Relaxed crystal structures

BaMo6O12 (R-3), relaxed in r2SCAN:
{"group": "R-3", "cell": {"a": 7.649, "c": 14.1}, "sites": [["Mo", "18f", 0.2234, 0.0438, 0.5757], ["Ba", "3a", 0, 0, 0], ["O", "18f", 0.2005, 0.2355, 0.6637], ["O", "18f", 0.2596, 0.8491, 0.5041]]}
